Relaxed structures: I4/mcm W2B(101) on I4/mmm ZrH2(101)

2 cells of W2B(101) on 4 of ZrH2(101), with [010] along [10-1]; the film is strained by +2.1% and −3.9% in the plane and +0.9% along its normal. The learned potential PET-MAD placed the film on the substrate, for up to three pairs of terminations. DFT then relaxed up to 6 Å on each side of the interface, with the rest of the substrate held and the rest of the film rigid, and the same atoms of each slab alone.

The interface (14 B, 32 H, 28 W and 16 Zr atoms), relaxed in r2SCAN+rVV10:
90
Lattice="-4.8123 2.9819 0 -3.6955 -5.9639 0 0 0 35.84" pbc="T T F"
H -6.095 -4.475 6.598
H -7.578 -1.493 6.598
H -4.248 -1.493 6.598
H -5.73 1.489 6.598
Zr -4.399 -3.468 7.463
Zr -5.881 -0.486 7.463
Zr -2.551 -0.486 7.463
Zr -4.033 2.496 7.463
H -6.079 -2.43 8.123
H -2.749 -2.43 8.123
H -4.231 0.552 8.123
H -0.901 0.552 8.123
H -4.625 -3.33 9.491
H -6.107 -0.348 9.491
H -2.777 -0.348 9.491
H -4.259 2.634 9.491
Zr -6.297 -2.292 10.249
Zr -2.967 -2.292 10.249
Zr -4.45 0.69 10.249
Zr -1.12 0.69 10.249
H -3.149 -4.243 10.931
H -4.631 -1.261 10.931
H -1.301 -1.261 10.931
H -2.784 1.721 10.931
H -4.958 -5.173 12.317
H -6.449 -2.177 12.325
H -3.108 -2.192 12.321
H -4.592 0.788 12.308
Zr -6.644 -4.113 13.005
Zr -3.297 -4.135 13.037
Zr -1.436 -1.172 13.034
Zr -4.795 -1.146 13.005
H -3.09 -0.14 13.62
H -4.942 -3.113 13.707
H -8.282 -3.104 13.751
H -6.421 -0.142 13.778
H -6.678 -3.96 15.033
H -3.273 -4.159 15.104
H -1.493 -1.189 15.068
H -4.753 -1.098 15.095
Zr -3.067 0.064 15.669
Zr -4.859 -3.053 15.83
Zr -6.423 -0.228 15.957
Zr -4.769 2.871 15.955
H -3.1 -1.898 16.324
H -5.193 -4.924 16.394
H -6.622 -2.218 16.395
H -4.715 0.817 16.549
W -2.381 -1.443 17.986
W -6.566 -3.023 18.076
B -4.678 -1.77 18.38
W -4.398 0.59 18.409
W -3.793 -3.933 18.484
B -0.46 -0.26 18.467
W -6.291 -0.706 19.73
W -2.047 0.785 19.794
B -5.347 -2.879 19.993
B -1.107 -1.378 19.969
W -7.718 -3.15 20.402
W -3.457 -1.649 20.39
W -3.883 -3.948 21.573
W -4.452 0.526 21.557
B -1.96 -2.714 21.922
B -6.219 -4.207 21.957
W -5.901 -1.892 22.146
W -1.65 -0.415 22.158
W -7.804 -3.235 23.407
W -3.55 -1.744 23.407
B -2.71 -3.928 23.702
B -3.268 0.545 23.702
W -5.041 -4.148 23.998
W -5.599 0.325 23.998
W -5.953 -1.972 25.228
W -1.699 -0.481 25.228
B -3.462 -5.154 25.503
B -4.02 -0.681 25.503
W -3.18 -2.876 25.808
W -3.739 1.597 25.808
W -5.079 -4.253 27.028
W -5.638 0.22 27.028
B -4.792 -1.984 27.309
B -0.538 -0.493 27.309
W -7.16 -2.132 27.704
W -2.906 -0.641 27.704
W -3.245 -2.926 28.89
W -3.804 1.547 28.89
B -5.533 -3.138 29.098
B -1.279 -1.648 29.098
W -5.372 -0.832 29.296
W -1.118 0.659 29.296

The strained slab of I4/mcm W2B(101) alone (14 B and 28 W atoms), relaxed in r2SCAN+rVV10:
42
Lattice="-4.8123 2.9819 0 -3.6955 -5.9639 0 0 0 25.6" pbc="T T F"
W -6.587 -2.91 7.23
W -2.333 -1.419 7.23
B -4.602 -1.629 7.304
B -0.348 -0.138 7.303
W -3.881 -3.815 7.662
W -4.44 0.659 7.663
W -6.272 -0.754 8.779
W -2.018 0.737 8.779
B -5.418 -2.959 9.265
B -1.164 -1.468 9.266
W -7.755 -3.133 9.457
W -3.501 -1.642 9.457
W -3.843 -3.943 10.684
W -4.402 0.53 10.684
B -6.174 -4.128 10.921
B -1.921 -2.637 10.921
W -5.912 -1.851 11.265
W -1.658 -0.36 11.265
W -7.797 -3.226 12.499
W -3.543 -1.735 12.499
B -2.703 -3.919 12.794
B -3.261 0.554 12.794
W -5.034 -4.14 13.09
W -5.592 0.333 13.09
W -5.946 -1.963 14.32
W -1.692 -0.472 14.32
B -3.455 -5.146 14.595
B -4.013 -0.673 14.595
W -3.174 -2.868 14.9
W -3.732 1.605 14.9
W -5.072 -4.245 16.12
W -5.631 0.228 16.12
B -4.785 -1.976 16.401
B -0.531 -0.485 16.401
W -7.153 -2.123 16.796
W -2.899 -0.632 16.796
W -3.239 -2.917 17.982
W -3.797 1.556 17.982
B -5.526 -3.13 18.191
B -1.272 -1.639 18.191
W -5.365 -0.824 18.388
W -1.111 0.667 18.388
